Relaxed structures: Cc Cu2SnS3(010) on Fm-3m CaF2(110)

1 cell of Cu2SnS3(010) on 2 of CaF2(110), with [001] along [1-1-2]; the film is strained by +0.6% and +0.2% in the plane and −0.3% along its normal. The learned potential PET-MAD placed the film on the substrate, for up to three pairs of terminations. DFT then relaxed up to 6 Å on each side of the interface, with the rest of the substrate held and the rest of the film rigid, and the same atoms of each slab alone.

The interface (20 Ca, 16 Cu, 40 F, 24 S and 8 Sn atoms), relaxed in r2SCAN+rVV10:
108
Lattice="3.8374 5.4269 0 -3.8374 5.4269 0 0 0 53.76" pbc="T T F"
F 0.003 1.426 6.512
F 0.003 4 6.52
F 0.003 6.853 6.512
F 0.003 9.427 6.52
Ca -1.916 2.713 6.699
Ca -1.916 8.14 6.699
Ca -3.836 5.427 8.371
Ca 0.001 5.427 8.371
F -1.916 4.078 8.476
F 1.921 4.078 8.476
F -1.917 6.775 8.474
F 1.921 6.775 8.474
F 0.001 1.355 10.357
Ca -1.918 2.713 10.393
F 0.001 4.071 10.358
F 0.001 6.782 10.357
Ca -1.918 8.14 10.393
F 0.001 9.498 10.358
Ca 0 0 12.287
F -1.919 4.07 12.287
F 1.919 4.07 12.287
Ca 0 5.427 12.287
F -1.919 6.784 12.287
F 1.919 6.784 12.287
F 0 1.357 14.206
Ca -1.919 2.713 14.206
Ca 1.919 2.713 14.206
F 0 4.07 14.206
F 0 6.784 14.206
F 0 9.497 14.206
Ca 0 0 16.125
F -1.919 4.07 16.125
F 1.919 4.07 16.125
Ca 0 5.427 16.125
F -1.919 6.784 16.125
F 1.919 6.784 16.125
F 0 1.357 18.043
Ca -1.919 2.713 18.043
Ca 1.919 2.713 18.043
F 0 4.07 18.043
F 0 6.784 18.043
F 0 9.497 18.043
F -1.919 4.087 19.912
F 1.919 6.789 19.932
F 1.918 4.067 19.954
Ca 0.013 5.424 19.959
Ca 3.824 5.424 19.96
F -1.919 6.784 20.027
Ca -1.919 2.743 21.809
F -0.04 4.03 21.793
F 0.04 9.457 21.793
F -0.111 1.328 21.961
F 0.11 6.756 21.957
Ca -1.919 8.132 21.955
F 1.92 4.366 23.452
F -1.922 4.01 23.677
Ca -3.769 5.334 23.748
Ca -0.069 5.334 23.743
F -1.918 6.695 23.779
F 1.913 6.714 24.571
S 0.136 3.688 26.068
S -0.125 9.117 26.093
Sn 1.927 7.906 26.302
Cu -1.919 7.938 26.614
S -1.905 6.156 27.914
Cu 0.047 4.956 27.99
Cu -0.04 10.427 27.987
S 1.908 6.283 28.075
Sn -2.034 7.674 29.796
S 0.081 9.024 29.832
S -0.11 3.701 29.894
Cu 1.962 7.664 29.915
Cu 0.051 4.942 31.789
S 1.81 6.413 31.829
S -1.823 6.313 31.884
Sn -0.107 10.397 31.924
S -0.016 3.531 33.591
Cu -1.936 7.712 33.724
Cu 1.902 7.711 33.706
S -0.015 8.955 33.84
Sn -0.11 4.974 35.509
S 2.015 6.31 35.546
S -2.032 6.415 35.601
Cu 0.049 10.367 35.64
Cu -1.868 7.656 37.505
S -0.109 9.127 37.545
S 0.095 3.599 37.6
Sn 1.812 7.684 37.64
S -1.935 6.244 39.307
Cu -0.018 4.999 39.441
Cu -0.016 10.424 39.423
S 1.903 6.242 39.556
Sn -2.029 7.688 41.225
S -0.113 3.701 41.317
S 0.096 9.023 41.262
Cu 1.968 7.654 41.357
S 1.815 6.401 43.246
Cu 0.042 4.936 43.269
S -1.836 6.314 43.312
Sn -0.105 10.373 43.357
S -0.022 3.457 45.034
Cu -1.922 7.644 45.239
Cu 1.89 7.551 45.245
S 0.009 8.922 45.263
Cu -3.787 5.365 46.498
Sn 0.066 5.369 46.475
S -1.951 6.408 47.174
S 2.063 6.395 47.228

The strained slab of Cc Cu2SnS3(010) alone (16 Cu, 24 S and 8 Sn atoms), relaxed in r2SCAN+rVV10:
48
Lattice="3.8374 5.4269 0 -3.8374 5.4269 0 0 0 34.56" pbc="T T F"
S 0.11 3.802 6.66
S -0.114 9.215 6.693
Sn 1.926 8.051 7.121
Cu 1.903 2.708 7.328
Cu 0.038 4.985 8.609
S -1.906 6.255 8.559
Cu -0.028 10.469 8.592
S 1.907 6.298 8.785
Sn -2.041 7.717 10.461
S 0.072 9.073 10.5
S -0.121 3.745 10.556
Cu 1.953 7.701 10.591
Cu 0.039 4.979 12.46
S 1.798 6.45 12.499
S -1.835 6.349 12.555
Sn -0.119 10.434 12.594
S -0.028 3.567 14.262
Cu -1.948 7.749 14.395
Cu 1.89 7.748 14.377
S -0.027 8.992 14.511
Sn -0.122 5.011 16.179
S 2.003 6.347 16.217
S -2.044 6.452 16.271
Cu 0.037 10.404 16.311
Cu -1.88 7.692 18.176
S -0.121 9.164 18.215
S 0.083 3.636 18.271
Sn 1.8 7.721 18.31
S -1.947 6.281 19.978
Cu -0.029 5.036 20.111
Cu -0.028 10.461 20.093
S 1.891 6.278 20.227
Sn -2.041 7.725 21.896
S 0.084 9.06 21.933
S -0.125 3.738 21.988
Cu 1.956 7.691 22.027
Cu 0.03 4.973 23.94
S 1.803 6.438 23.917
S -1.848 6.35 23.982
Sn -0.117 10.41 24.028
S -0.034 3.493 25.705
Cu 1.878 7.588 25.916
Cu -1.934 7.68 25.91
S -0.003 8.959 25.933
Sn 0.054 5.406 27.146
Cu -3.799 5.402 27.168
S -1.963 6.445 27.845
S 2.052 6.431 27.899

The interface (20 Ca, 16 Cu, 40 F, 24 S and 8 Sn atoms), relaxed in r2SCAN+rVV10:
108
Lattice="3.8374 5.4269 0 -3.8374 5.4269 0 0 0 56" pbc="T T F"
F 0.003 1.426 6.58
F 0.003 4 6.588
F 0.003 6.853 6.58
F 0.003 9.427 6.588
Ca -1.916 2.713 6.767
Ca -1.916 8.14 6.767
Ca -3.836 5.427 8.439
Ca 0.001 5.427 8.439
F -1.916 4.078 8.544
F 1.921 4.078 8.544
F -1.917 6.775 8.542
F 1.921 6.775 8.542
F 0.001 1.355 10.425
F 0.001 4.071 10.426
F 0.001 6.782 10.425
F 0.001 9.498 10.426
Ca -1.918 2.713 10.461
Ca -1.918 8.14 10.461
Ca 0 0 12.355
F -1.919 4.07 12.355
F 1.919 4.07 12.355
Ca 0 5.427 12.355
F -1.919 6.784 12.355
F 1.919 6.784 12.355
F 0 1.357 14.274
Ca -1.919 2.713 14.274
Ca 1.919 2.713 14.274
F 0 4.07 14.274
F 0 6.784 14.274
F 0 9.497 14.274
Ca 0 0 16.193
F -1.919 4.07 16.193
F 1.919 4.07 16.193
Ca 0 5.427 16.193
F -1.919 6.784 16.193
F 1.919 6.784 16.193
F 0 1.357 18.111
Ca -1.919 2.713 18.111
Ca 1.919 2.713 18.111
F 0 4.07 18.111
F 0 6.784 18.111
F 0 9.497 18.111
F -1.913 4.067 20.03
F 1.907 4.072 20.013
Ca -3.835 5.426 20
Ca -0.009 5.422 20.017
F -1.919 6.788 20.024
F 1.911 6.782 20.066
F 0.028 4.046 21.921
F -0.037 9.485 21.862
F 0.055 1.357 21.958
Ca 1.923 2.73 21.973
F -0.076 6.766 21.985
Ca 1.9 8.136 21.998
F -1.982 4.251 23.643
Ca 3.794 5.419 23.719
F 1.991 4.092 23.821
Ca 0.026 5.367 23.779
F 1.904 6.719 23.835
F -1.945 6.791 24.217
Cu 1.397 2.169 26.021
S -0.249 3.574 26.039
Sn -0.03 4.96 27.906
S 2.045 6.345 27.888
S -1.908 6.533 27.862
Cu -3.686 5.378 28.503
Cu -1.901 7.689 29.841
S -0.096 9.13 29.914
S 0.1 3.634 30.017
Sn 1.846 7.691 29.96
S -1.898 6.292 31.662
Cu 0.014 5.051 31.799
Cu 0.015 10.476 31.781
S 1.934 6.293 31.915
Sn -1.998 7.74 33.584
S 0.127 9.075 33.621
S -0.082 3.753 33.676
Cu 1.999 7.706 33.715
Cu 0.082 4.994 35.58
S 1.841 6.465 35.62
S -1.792 6.365 35.675
Sn -0.076 10.449 35.715
S 0.015 3.583 37.382
Cu -1.905 7.764 37.516
Cu 1.934 7.763 37.498
S 0.016 9.007 37.631
Sn -0.079 5.027 39.3
S 2.046 6.362 39.337
S -2.001 6.467 39.392
Cu 0.08 10.419 39.432
Cu -1.837 7.708 41.296
S -0.078 9.179 41.336
S 0.127 3.651 41.392
Sn 1.843 7.736 41.431
S -1.904 6.296 43.098
Cu 0.014 5.051 43.232
Cu 0.015 10.476 43.214
S 1.934 6.293 43.348
S -0.121 3.666 45.047
Sn -1.971 7.731 45.03
Cu 1.897 7.707 45.136
S 0.107 9.134 45.091
Cu -0.011 5.306 46.491
S 1.889 6.349 46.986
S -1.775 6.486 47.147
Sn 0.072 10.428 47.295
Cu 1.318 7.83 48.385
S 0.251 9.353 49.364

The strained slab of Cc Cu2SnS3(010) alone (16 Cu, 24 S and 8 Sn atoms), relaxed in r2SCAN+rVV10:
48
Lattice="3.8374 5.4269 0 -3.8374 5.4269 0 0 0 38.4" pbc="T T F"
S 0.198 3.908 7.326
Cu 1.287 2.412 8.324
Sn 0.055 4.984 9.4
S 2.047 6.478 9.553
S -1.953 6.358 9.715
Cu -0.009 10.746 10.216
S 0.079 3.729 11.61
Cu -1.984 7.71 11.575
Sn 1.835 7.749 11.66
S -0.163 9.107 11.651
S -1.935 6.3 13.369
Cu -0.012 5.08 13.48
Cu -0.011 10.506 13.462
S 1.909 6.323 13.596
Sn -2.023 7.769 15.264
S 0.102 9.105 15.302
S -0.108 3.783 15.357
Cu 1.973 7.735 15.396
Cu 0.056 5.024 17.261
S 1.816 6.495 17.3
S -1.818 6.394 17.356
Sn -0.101 10.479 17.395
S -0.011 3.612 19.063
Cu -1.931 7.794 19.196
Cu 1.908 7.792 19.178
S -0.01 9.036 19.312
Sn -0.105 5.056 20.981
S 2.021 6.391 21.018
S -2.026 6.496 21.073
Cu 0.054 10.449 21.112
Cu -1.862 7.737 22.977
S -0.103 9.208 23.017
S 0.101 3.681 23.072
Sn 1.817 7.765 23.112
S -1.93 6.326 24.779
Cu -0.012 5.08 24.913
Cu -0.011 10.506 24.895
S 1.909 6.323 25.028
S -0.147 3.695 26.728
Sn -1.996 7.76 26.711
Cu 1.872 7.737 26.817
S 0.082 9.164 26.772
Cu -0.036 5.336 28.172
S 1.863 6.379 28.667
S -1.801 6.515 28.828
Sn 0.047 10.458 28.975
Cu 1.293 7.86 30.066
S 0.226 9.383 31.045
